Relaxed crystal structures

CaNb6Ga (P4/nmm), relaxed in r2SCAN:
{"group": "P4/nmm", "origin": 2, "cell": {"a": 3.397, "c": 27.026}, "sites": [["Ca", "2c", 0.25, 0.25, 0.1087], ["Nb", "2c", 0.25, 0.25, 0.2363], ["Nb", "2c", 0.25, 0.25, 0.3517], ["Nb", "2c", 0.25, 0.25, 0.47], ["Nb", "2c", 0.25, 0.25, 0.5883], ["Nb", "2c", 0.25, 0.25, 0.7076], ["Nb", "2c", 0.25, 0.25, 0.9808], ["Ga", "2c", 0.25, 0.25, 0.8145]]}

CaNb6Ga (P4/nmm), relaxed in r2SCAN:
{"group": "P4/nmm", "origin": 2, "cell": {"a": 3.364, "c": 27.756}, "sites": [["Ca", "2c", 0.25, 0.25, 0.0591], ["Ga", "2c", 0.25, 0.25, 0.8681], ["Nb", "2c", 0.25, 0.25, 0.1826], ["Nb", "2c", 0.25, 0.25, 0.7623], ["Nb", "2c", 0.25, 0.25, 0.2955], ["Nb", "2c", 0.25, 0.25, 0.6449], ["Nb", "2c", 0.25, 0.25, 0.4123], ["Nb", "2c", 0.25, 0.25, 0.5294]]}

CaNb6Ga (Cmcm), relaxed in r2SCAN:
{"group": "Cmcm", "cell": {"a": 4.719, "b": 147.543, "c": 4.633}, "sites": [["Nb", "4c", 0, 0.0056, 0.25], ["Nb", "4c", 0.5, 0.0056, 0.75], ["Nb", "4c", 0, 0.0168, 0.75], ["Nb", "4c", 0.5, 0.0168, 0.25], ["Nb", "4c", 0, 0.028, 0.25], ["Nb", "4c", 0.5, 0.028, 0.75], ["Nb", "4c", 0, 0.0392, 0.75], ["Nb", "4c", 0.5, 0.0392, 0.25], ["Nb", "4c", 0, 0.0504, 0.25], ["Nb", "4c", 0.5, 0.0504, 0.75], ["Nb", "4c", 0, 0.0615, 0.75], ["Nb", "4c", 0.5, 0.0616, 0.25], ["Nb", "4c", 0, 0.0728, 0.25], ["Nb", "4c", 0.5, 0.0728, 0.75], ["Nb", "4c", 0, 0.084, 0.75], ["Nb", "4c", 0.5, 0.084, 0.25], ["Nb", "4c", 0, 0.0951, 0.25], ["Nb", "4c", 0.5, 0.0951, 0.75], ["Nb", "4c", 0, 0.1064, 0.75], ["Nb", "4c", 0.5, 0.1064, 0.25], ["Nb", "4c", 0, 0.1176, 0.25], ["Nb", "4c", 0.5, 0.1176, 0.75], ["Nb", "4c", 0, 0.1286, 0.75], ["Nb", "4c", 0.5, 0.1286, 0.25], ["Nb", "4c", 0, 0.1401, 0.25], ["Nb", "4c", 0.5, 0.1401, 0.75], ["Nb", "4c", 0, 0.1511, 0.75], ["Nb", "4c", 0.5, 0.1512, 0.25], ["Nb", "4c", 0, 0.1616, 0.25], ["Nb", "4c", 0.5, 0.1617, 0.75], ["Ga", "4c", 0, 0.1712, 0.75], ["Ga", "4c", 0.5, 0.1718, 0.25], ["Ca", "4c", 0, 0.1856, 0.25], ["Ca", "4c", 0.5, 0.1857, 0.75], ["Ga", "4c", 0, 0.2005, 0.75], ["Ca", "4c", 0.5, 0.2067, 0.25], ["Ca", "4c", 0, 0.222, 0.75], ["Ga", "4c", 0.5, 0.2278, 0.25], ["Ga", "4c", 0.5, 0.2365, 0.75], ["Ca", "4c", 0, 0.2422, 0.25]]}

CaNb6Ga (I4/mmm), relaxed in r2SCAN:
{"group": "I4/mmm", "cell": {"a": 3.355, "c": 56.41}, "sites": [["Ca", "4e", 0, 0, 0.0326], ["Nb", "4e", 0, 0, 0.0932], ["Nb", "4e", 0, 0, 0.1489], ["Nb", "4e", 0, 0, 0.2066], ["Nb", "4e", 0, 0, 0.2645], ["Nb", "4e", 0, 0, 0.3217], ["Nb", "4e", 0, 0, 0.3796], ["Ga", "4e", 0, 0, 0.4319]]}

Nb15Ga (Pm-3m), no spin, relaxed in r2SCAN:
{"group": "Pm-3m", "cell": {"a": 6.59}, "sites": [["Ga", "1a", 0, 0, 0], ["Nb", "1b", 0.5, 0.5, 0.5], ["Nb", "3c", 0, 0.5, 0.5], ["Nb", "3d", 0.5, 0, 0], ["Nb", "8g", 0.2521, 0.2521, 0.2521]]}

CaNb6Ga (P4/nmm), relaxed in r2SCAN:
{"group": "P4/nmm", "origin": 2, "cell": {"a": 3.337, "c": 83.847}, "sites": [["Ca", "2c", 0.25, 0.25, 0.0205], ["Ca", "2c", 0.25, 0.25, 0.0687], ["Ca", "2c", 0.25, 0.25, 0.1181], ["Ga", "2c", 0.75, 0.75, 0.0437], ["Ga", "2c", 0.75, 0.75, 0.0938], ["Ga", "2c", 0.75, 0.75, 0.1434], ["Nb", "2c", 0.25, 0.25, 0.16], ["Nb", "2c", 0.75, 0.75, 0.1786], ["Nb", "2c", 0.25, 0.25, 0.1978], ["Nb", "2c", 0.75, 0.75, 0.2178], ["Nb", "2c", 0.25, 0.25, 0.2369], ["Nb", "2c", 0.75, 0.75, 0.2565], ["Nb", "2c", 0.25, 0.25, 0.2761], ["Nb", "2c", 0.75, 0.75, 0.2954], ["Nb", "2c", 0.25, 0.25, 0.3149], ["Nb", "2c", 0.75, 0.75, 0.3344], ["Nb", "2c", 0.25, 0.25, 0.3539], ["Nb", "2c", 0.75, 0.75, 0.3734], ["Nb", "2c", 0.25, 0.25, 0.3929], ["Nb", "2c", 0.75, 0.75, 0.4123], ["Nb", "2c", 0.25, 0.25, 0.4318], ["Nb", "2c", 0.75, 0.75, 0.4513], ["Nb", "2c", 0.25, 0.25, 0.4708], ["Nb", "2c", 0.75, 0.75, 0.4903]]}

CaNb6Ga (Pm-3), relaxed in r2SCAN:
{"group": "Pm-3", "cell": {"a": 5.296}, "sites": [["Ca", "1a", 0, 0, 0], ["Ga", "1b", 0.5, 0.5, 0.5], ["Nb", "6f", 0.2596, 0, 0.5]]}

CaNb6Ga (Pmma), relaxed in r2SCAN:
{"group": "Pmma", "cell": {"a": 4.63, "b": 4.746, "c": 72.346}, "sites": [["Nb", "2e", 0.25, 0, 0.0114], ["Nb", "2f", 0.75, 0.5, 0.0114], ["Nb", "2e", 0.75, 0, 0.0341], ["Nb", "2f", 0.25, 0.5, 0.0341], ["Nb", "2e", 0.25, 0, 0.0568], ["Nb", "2f", 0.75, 0.5, 0.0569], ["Nb", "2e", 0.75, 0, 0.0796], ["Nb", "2f", 0.25, 0.5, 0.0796], ["Nb", "2e", 0.25, 0, 0.1024], ["Nb", "2f", 0.75, 0.5, 0.1024], ["Nb", "2e", 0.75, 0, 0.1251], ["Nb", "2f", 0.25, 0.5, 0.125], ["Nb", "2e", 0.25, 0, 0.1479], ["Nb", "2f", 0.75, 0.5, 0.1478], ["Nb", "2e", 0.75, 0, 0.1706], ["Nb", "2f", 0.25, 0.5, 0.1706], ["Nb", "2e", 0.25, 0, 0.1933], ["Nb", "2f", 0.75, 0.5, 0.1933], ["Nb", "2e", 0.75, 0, 0.2161], ["Nb", "2f", 0.25, 0.5, 0.2162], ["Nb", "2e", 0.25, 0, 0.239], ["Nb", "2f", 0.75, 0.5, 0.239], ["Nb", "2e", 0.75, 0, 0.2614], ["Nb", "2f", 0.25, 0.5, 0.2613], ["Nb", "2e", 0.25, 0, 0.2847], ["Nb", "2f", 0.75, 0.5, 0.2846], ["Nb", "2e", 0.75, 0, 0.3071], ["Nb", "2f", 0.25, 0.5, 0.3071], ["Nb", "2e", 0.25, 0, 0.3285], ["Nb", "2f", 0.75, 0.5, 0.3286], ["Ga", "2e", 0.75, 0, 0.3491], ["Ga", "2f", 0.25, 0.5, 0.348], ["Ca", "2e", 0.25, 0, 0.376], ["Ca", "2f", 0.75, 0.5, 0.3773], ["Ca", "2e", 0.75, 0, 0.413], ["Ga", "2f", 0.25, 0.5, 0.413], ["Ga", "2f", 0.75, 0.5, 0.4367], ["Ca", "2e", 0.25, 0, 0.448], ["Ca", "2f", 0.75, 0.5, 0.4797], ["Ga", "2e", 0.25, 0, 0.4911]]}

CaNb6Ga (Cmcm), relaxed in r2SCAN:
{"group": "Cmcm", "cell": {"a": 4.744, "b": 152.79, "c": 4.526}, "sites": [["Nb", "4c", 0, 0.0055, 0.25], ["Nb", "4c", 0.5, 0.0055, 0.75], ["Nb", "4c", 0, 0.0164, 0.75], ["Nb", "4c", 0.5, 0.0164, 0.25], ["Nb", "4c", 0, 0.0273, 0.25], ["Nb", "4c", 0.5, 0.0273, 0.75], ["Nb", "4c", 0, 0.0383, 0.75], ["Nb", "4c", 0.5, 0.0383, 0.25], ["Nb", "4c", 0, 0.0492, 0.25], ["Nb", "4c", 0.5, 0.0492, 0.75], ["Nb", "4c", 0, 0.0601, 0.75], ["Nb", "4c", 0.5, 0.0601, 0.25], ["Nb", "4c", 0, 0.071, 0.25], ["Nb", "4c", 0.5, 0.071, 0.75], ["Nb", "4c", 0, 0.082, 0.75], ["Nb", "4c", 0.5, 0.082, 0.25], ["Nb", "4c", 0, 0.0928, 0.25], ["Nb", "4c", 0.5, 0.0928, 0.75], ["Nb", "4c", 0, 0.1038, 0.75], ["Nb", "4c", 0.5, 0.1039, 0.25], ["Nb", "4c", 0, 0.1148, 0.25], ["Nb", "4c", 0.5, 0.1148, 0.75], ["Nb", "4c", 0, 0.1256, 0.75], ["Nb", "4c", 0.5, 0.1255, 0.25], ["Nb", "4c", 0, 0.1368, 0.25], ["Nb", "4c", 0.5, 0.1368, 0.75], ["Nb", "4c", 0, 0.1475, 0.75], ["Nb", "4c", 0.5, 0.1475, 0.25], ["Nb", "4c", 0, 0.1575, 0.25], ["Nb", "4c", 0.5, 0.1578, 0.75], ["Ga", "4c", 0, 0.1674, 0.75], ["Ca", "4c", 0.5, 0.1736, 0.25], ["Ca", "4c", 0, 0.1881, 0.75], ["Ga", "4c", 0.5, 0.1938, 0.25], ["Ga", "4c", 0.5, 0.2021, 0.75], ["Ca", "4c", 0, 0.2076, 0.25], ["Ca", "4c", 0.5, 0.2228, 0.75], ["Ga", "4c", 0, 0.2282, 0.25], ["Ga", "4c", 0, 0.2369, 0.75], ["Ca", "4c", 0.5, 0.2423, 0.25]]}

CaNb6Ga (Cmcm), relaxed in r2SCAN:
{"group": "Cmcm", "cell": {"a": 4.711, "b": 114.877, "c": 4.712}, "sites": [["Nb", "4c", 0, 0.0071, 0.25], ["Nb", "4c", 0.5, 0.0071, 0.75], ["Nb", "4c", 0, 0.0214, 0.75], ["Nb", "4c", 0.5, 0.0214, 0.25], ["Nb", "4c", 0, 0.0356, 0.25], ["Nb", "4c", 0.5, 0.0356, 0.75], ["Nb", "4c", 0, 0.0499, 0.75], ["Nb", "4c", 0.5, 0.0499, 0.25], ["Nb", "4c", 0, 0.0642, 0.25], ["Nb", "4c", 0.5, 0.0642, 0.75], ["Nb", "4c", 0, 0.0783, 0.75], ["Nb", "4c", 0.5, 0.0783, 0.25], ["Nb", "4c", 0, 0.0927, 0.25], ["Nb", "4c", 0.5, 0.0926, 0.75], ["Nb", "4c", 0, 0.107, 0.75], ["Nb", "4c", 0.5, 0.107, 0.25], ["Nb", "4c", 0, 0.121, 0.25], ["Nb", "4c", 0.5, 0.1209, 0.75], ["Nb", "4c", 0, 0.1355, 0.75], ["Nb", "4c", 0.5, 0.1355, 0.25], ["Nb", "4c", 0, 0.1496, 0.25], ["Nb", "4c", 0.5, 0.1497, 0.75], ["Nb", "4c", 0, 0.1631, 0.75], ["Nb", "4c", 0.5, 0.1631, 0.25], ["Ga", "4c", 0, 0.175, 0.25], ["Ga", "4c", 0.5, 0.1757, 0.75], ["Ca", "4c", 0, 0.1936, 0.75], ["Ca", "4c", 0.5, 0.1936, 0.25], ["Ga", "4c", 0, 0.2116, 0.25], ["Ca", "4c", 0.5, 0.2217, 0.75], ["Ga", "4c", 0, 0.2323, 0.25], ["Ca", "4c", 0, 0.25, 0.75]]}

CaNb6Ga (Cmcm), relaxed in r2SCAN:
{"group": "Cmcm", "cell": {"a": 4.709, "b": 86.201, "c": 4.709}, "sites": [["Ca", "4c", 0, 0.2012, 0.25], ["Ca", "4c", 0, 0.2988, 0.25], ["Ca", "4c", 0, 0.7373, 0.25], ["Nb", "4c", 0, 0.0095, 0.25], ["Nb", "4c", 0, 0.0475, 0.25], ["Nb", "4c", 0, 0.0856, 0.25], ["Nb", "4c", 0, 0.1238, 0.25], ["Nb", "4c", 0, 0.1605, 0.25], ["Nb", "4c", 0, 0.3395, 0.25], ["Nb", "4c", 0, 0.3762, 0.25], ["Nb", "4c", 0, 0.4143, 0.25], ["Nb", "4c", 0, 0.4525, 0.25], ["Nb", "4c", 0, 0.4905, 0.25], ["Nb", "4c", 0, 0.5286, 0.25], ["Nb", "4c", 0, 0.5665, 0.25], ["Nb", "4c", 0, 0.6043, 0.25], ["Nb", "4c", 0, 0.6426, 0.25], ["Nb", "4c", 0, 0.8575, 0.25], ["Nb", "4c", 0, 0.8956, 0.25], ["Nb", "4c", 0, 0.9334, 0.25], ["Nb", "4c", 0, 0.9715, 0.25], ["Ga", "4c", 0, 0.6775, 0.25], ["Ga", "4c", 0, 0.7738, 0.25], ["Ga", "4c", 0, 0.8235, 0.25]]}
